Relaxed crystal structures

YSc2O4 (Pnma), relaxed in r2SCAN:
{"group": "Pnma", "cell": {"a": 9.132, "b": 3.174, "c": 11.17}, "sites": [["Y", "4c", 0.7399, 0.25, 0.6462], ["Sc", "4c", 0.4284, 0.25, 0.1125], ["Sc", "4c", 0.3987, 0.25, 0.6025], ["O", "4c", 0.2311, 0.25, 0.201], ["O", "4c", 0.1386, 0.25, 0.4852], ["O", "4c", 0.4943, 0.25, 0.7898], ["O", "4c", 0.4322, 0.25, 0.411]]}

Y2ScO4 (Cmc21), relaxed in r2SCAN:
{"group": "Cmc2_1", "cell": {"a": 3.181, "b": 10.678, "c": 10.575}, "sites": [["Y", "4a", 0, 0.1213, 0.25], ["Y", "4a", 0, 0.3658, 0.4392], ["Sc", "4a", 0, 0.3769, 0.0829], ["O", "4a", 0, 1.0069, 0.0287], ["O", "4a", 0, 0.4683, 0.2569], ["O", "4a", 0, 0.263, 0.629], ["O", "4a", 0, 0.2907, 0.8946]]}

Ca3Sc9O16 (Pm), relaxed in r2SCAN:
{"group": "Pm", "cell": {"a": 9.419, "b": 3.117, "c": 11.047, "beta": 89.73}, "sites": [["Sc", "1a", 0.748, 0, 0.645], ["Ca", "1b", 0.7477, 0.5, 0.1393], ["Ca", "1b", 0.2449, 0.5, 0.3322], ["Ca", "1a", 0.2514, 0, 0.8331], ["Sc", "1a", 0.4231, 0, 0.0899], ["Sc", "1b", 0.0829, 0.5, 0.5948], ["Sc", "1b", 0.586, 0.5, 0.8758], ["Sc", "1a", 0.9183, 0, 0.3835], ["Sc", "1a", 0.4325, 0, 0.5966], ["Sc", "1b", 0.0705, 0.5, 0.098], ["Sc", "1b", 0.5741, 0.5, 0.3729], ["Sc", "1a", 0.9276, 0, 0.8709], ["O", "1a", 0.212, 0, 0.1562], ["O", "1b", 0.2966, 0.5, 0.6611], ["O", "1b", 0.7937, 0.5, 0.7942], ["O", "1a", 0.7111, 0, 0.3117], ["O", "1a", 0.1241, 0, 0.4636], ["O", "1b", 0.3827, 0.5, 0.9561], ["O", "1b", 0.8715, 0.5, 0.5199], ["O", "1a", 0.6314, 0, 0.0038], ["O", "1a", 0.5442, 0, 0.7594], ["O", "1b", 0.9805, 0.5, 0.2734], ["O", "1b", 0.4837, 0.5, 0.1987], ["O", "1a", 0.0277, 0, 0.7041], ["O", "1a", 0.4221, 0, 0.4099], ["O", "1b", 0.0821, 0.5, 0.9105], ["O", "1b", 0.5911, 0.5, 0.5622], ["O", "1a", 0.9201, 0, 0.0624]]}

LaSc2O4 (C2/m), relaxed in r2SCAN:
{"group": "C2/m", "cell": {"a": 10.548, "b": 3.213, "c": 11.863, "beta": 116.82}, "sites": [["La", "4i", 0.6556, 0, 0.3277], ["Sc", "2a", 0, 0, 0], ["Sc", "2c", 0, 0, 0.5], ["Sc", "4i", 0.8072, 0, 0.1361], ["O", "4i", 0.9706, 0, 0.3098], ["O", "4i", 0.3904, 0, 0.0578], ["O", "4i", 0.1875, 0, 0.1697], ["O", "4i", 0.3494, 0, 0.4645]]}

LaSc2O4 (R-3m), relaxed in r2SCAN:
{"group": "R-3m", "cell": {"a": 3.75, "c": 25.436}, "sites": [["La", "3a", 0, 0, 0], ["Sc", "6c", 0, 0, 0.2112], ["O", "6c", 0, 0, 0.2908], ["O", "6c", 0, 0, 0.1253]]}
